Relaxed structures from a DFT study of Al (Fm-3m); under a constant hydrostatic pressure of 4 GPa, in shear on (111) along [11-2]

They can include metastable forms, forms that only their symmetry keeps from distorting, and reference structures, such as a clean host or a free molecule. Many lattices were held, and may come from another functional.

The crystal (Al), relaxed in r2SCAN with the lattice free, under a hydrostatic pressure of 4 GPa:
{"group": "Fm-3m", "cell": {"a": 3.936}, "sites": [["Al", "4a", 0, 0, 0]]}

The crystal (Al), relaxed in r2SCAN with its shear strain held at 1.4% and its other strains free, under a hydrostatic pressure of 4 GPa:
{"group": "C2/m", "cell": {"a": 4.801, "b": 2.786, "c": 2.802, "beta": 125.5}, "sites": [["Al", "2a", 0, 0, 0]]}

The crystal (Al), relaxed in r2SCAN with its shear strain held at 3.5% and its other strains free, under a hydrostatic pressure of 4 GPa:
{"group": "C2/m", "cell": {"a": 4.775, "b": 2.788, "c": 2.83, "beta": 125.9}, "sites": [["Al", "2a", 0, 0, 0]]}

The crystal (Al), relaxed in r2SCAN with its shear strain held at 7% and its other strains free, under a hydrostatic pressure of 4 GPa:
{"group": "C2/m", "cell": {"a": 4.741, "b": 2.793, "c": 2.881, "beta": 126.7}, "sites": [["Al", "2a", 0, 0, 0]]}

The crystal (Al), relaxed in r2SCAN with its shear strain held at 10.5% and its other strains free, under a hydrostatic pressure of 4 GPa:
{"group": "C2/m", "cell": {"a": 4.722, "b": 2.794, "c": 2.937, "beta": 127.65}, "sites": [["Al", "2a", 0, 0, 0]]}

The crystal (Al), relaxed in r2SCAN with its shear strain held at 14% and its other strains free, under a hydrostatic pressure of 4 GPa:
{"group": "C2/m", "cell": {"a": 4.713, "b": 2.794, "c": 2.995, "beta": 128.69}, "sites": [["Al", "2a", 0, 0, 0]]}

The crystal (Al), relaxed in r2SCAN with its shear strain held at 21% and its other strains free, under a hydrostatic pressure of 4 GPa:
{"group": "C2/m", "cell": {"a": 4.723, "b": 2.779, "c": 3.121, "beta": 130.84}, "sites": [["Al", "2a", 0, 0, 0]]}

The crystal (Al), relaxed in r2SCAN with its shear strain held at 24.5% and its other strains free, under a hydrostatic pressure of 4 GPa:
{"group": "C2/m", "cell": {"a": 4.731, "b": 2.774, "c": 3.183, "beta": 131.94}, "sites": [["Al", "2a", 0, 0, 0]]}

The crystal (Al), relaxed in r2SCAN with its shear strain held at 17.5% and its other strains free, under a hydrostatic pressure of 4 GPa:
{"group": "C2/m", "cell": {"a": 4.715, "b": 2.787, "c": 3.058, "beta": 129.76}, "sites": [["Al", "2a", 0, 0, 0]]}

The crystal (Al), relaxed in PBEsol with the lattice free, under a hydrostatic pressure of 4 GPa:
{"group": "Fm-3m", "cell": {"a": 3.958}, "sites": [["Al", "4a", 0, 0, 0]]}

The crystal (Al), relaxed in PBEsol with its shear strain held at 1.4% and its other strains free, under a hydrostatic pressure of 4 GPa:
{"group": "C2/m", "cell": {"a": 4.826, "b": 2.801, "c": 2.816, "beta": 125.51}, "sites": [["Al", "2a", 0, 0, 0]]}

The crystal (Al), relaxed in PBEsol with its shear strain held at 3.5% and its other strains free, under a hydrostatic pressure of 4 GPa:
{"group": "C2/m", "cell": {"a": 4.8, "b": 2.804, "c": 2.845, "beta": 125.92}, "sites": [["Al", "2a", 0, 0, 0]]}

The crystal (Al), relaxed in PBEsol with its shear strain held at 7% and its other strains free, under a hydrostatic pressure of 4 GPa:
{"group": "C2/m", "cell": {"a": 4.768, "b": 2.809, "c": 2.897, "beta": 126.73}, "sites": [["Al", "2a", 0, 0, 0]]}

The crystal (Al), relaxed in PBEsol with its shear strain held at 10.5% and its other strains free, under a hydrostatic pressure of 4 GPa:
{"group": "C2/m", "cell": {"a": 4.749, "b": 2.811, "c": 2.953, "beta": 127.68}, "sites": [["Al", "2a", 0, 0, 0]]}

The crystal (Al), relaxed in PBEsol with its shear strain held at 14% and its other strains free, under a hydrostatic pressure of 4 GPa:
{"group": "C2/m", "cell": {"a": 4.742, "b": 2.808, "c": 3.014, "beta": 128.7}, "sites": [["Al", "2a", 0, 0, 0]]}

The crystal (Al), relaxed in PBEsol with its shear strain held at 17.5% and its other strains free, under a hydrostatic pressure of 4 GPa:
{"group": "C2/m", "cell": {"a": 4.748, "b": 2.797, "c": 3.079, "beta": 129.76}, "sites": [["Al", "2a", 0, 0, 0]]}

The crystal (Al), relaxed in PBEsol with its shear strain held at 21% and its other strains free, under a hydrostatic pressure of 4 GPa:
{"group": "C2/m", "cell": {"a": 4.76, "b": 2.786, "c": 3.145, "beta": 130.83}, "sites": [["Al", "2a", 0, 0, 0]]}

The crystal (Al), relaxed in PBEsol with its shear strain held at 24.5% and its other strains free, under a hydrostatic pressure of 4 GPa:
{"group": "C2/m", "cell": {"a": 4.772, "b": 2.778, "c": 3.21, "beta": 131.91}, "sites": [["Al", "2a", 0, 0, 0]]}

The crystal (Al), relaxed in PBEsol with its shear strain held at 19.18% and its other strains free, under a hydrostatic pressure of 4 GPa:
{"group": "C2/m", "cell": {"a": 4.753, "b": 2.792, "c": 3.11, "beta": 130.27}, "sites": [["Al", "2a", 0, 0, 0]]}

The crystal (Al), relaxed in RPBE with the lattice free, under a hydrostatic pressure of 4 GPa:
{"group": "Fm-3m", "cell": {"a": 3.999}, "sites": [["Al", "4a", 0, 0, 0]]}

The crystal (Al), relaxed in RPBE with its shear strain held at 1.4% and its other strains free, under a hydrostatic pressure of 4 GPa:
{"group": "C2/m", "cell": {"a": 4.877, "b": 2.83, "c": 2.846, "beta": 125.5}, "sites": [["Al", "2a", 0, 0, 0]]}

The crystal (Al), relaxed in RPBE with its shear strain held at 3.5% and its other strains free, under a hydrostatic pressure of 4 GPa:
{"group": "C2/m", "cell": {"a": 4.85, "b": 2.833, "c": 2.875, "beta": 125.91}, "sites": [["Al", "2a", 0, 0, 0]]}

The crystal (Al), relaxed in RPBE with its shear strain held at 7% and its other strains free, under a hydrostatic pressure of 4 GPa:
{"group": "C2/m", "cell": {"a": 4.818, "b": 2.837, "c": 2.928, "beta": 126.72}, "sites": [["Al", "2a", 0, 0, 0]]}

The crystal (Al), relaxed in RPBE with its shear strain held at 10.5% and its other strains free, under a hydrostatic pressure of 4 GPa:
{"group": "C2/m", "cell": {"a": 4.8, "b": 2.838, "c": 2.985, "beta": 127.66}, "sites": [["Al", "2a", 0, 0, 0]]}

The crystal (Al), relaxed in RPBE with its shear strain held at 14% and its other strains free, under a hydrostatic pressure of 4 GPa:
{"group": "C2/m", "cell": {"a": 4.794, "b": 2.834, "c": 3.047, "beta": 128.68}, "sites": [["Al", "2a", 0, 0, 0]]}

The crystal (Al), relaxed in RPBE with its shear strain held at 17.5% and its other strains free, under a hydrostatic pressure of 4 GPa:
{"group": "C2/m", "cell": {"a": 4.802, "b": 2.822, "c": 3.113, "beta": 129.74}, "sites": [["Al", "2a", 0, 0, 0]]}

The crystal (Al), relaxed in RPBE with its shear strain held at 21% and its other strains free, under a hydrostatic pressure of 4 GPa:
{"group": "C2/m", "cell": {"a": 4.815, "b": 2.809, "c": 3.181, "beta": 130.8}, "sites": [["Al", "2a", 0, 0, 0]]}

The crystal (Al), relaxed in RPBE with its shear strain held at 24.5% and its other strains free, under a hydrostatic pressure of 4 GPa:
{"group": "C2/m", "cell": {"a": 4.829, "b": 2.8, "c": 3.248, "beta": 131.89}, "sites": [["Al", "2a", 0, 0, 0]]}

The crystal (Al), relaxed in RPBE with its shear strain held at 22.75% and its other strains free, under a hydrostatic pressure of 4 GPa:
{"group": "C2/m", "cell": {"a": 4.822, "b": 2.804, "c": 3.215, "beta": 131.35}, "sites": [["Al", "2a", 0, 0, 0]]}

The crystal (Al), relaxed in RPBE with its shear strain held at 19.28% and its other strains free, under a hydrostatic pressure of 4 GPa:
{"group": "C2/m", "cell": {"a": 4.807, "b": 2.816, "c": 3.148, "beta": 130.28}, "sites": [["Al", "2a", 0, 0, 0]]}
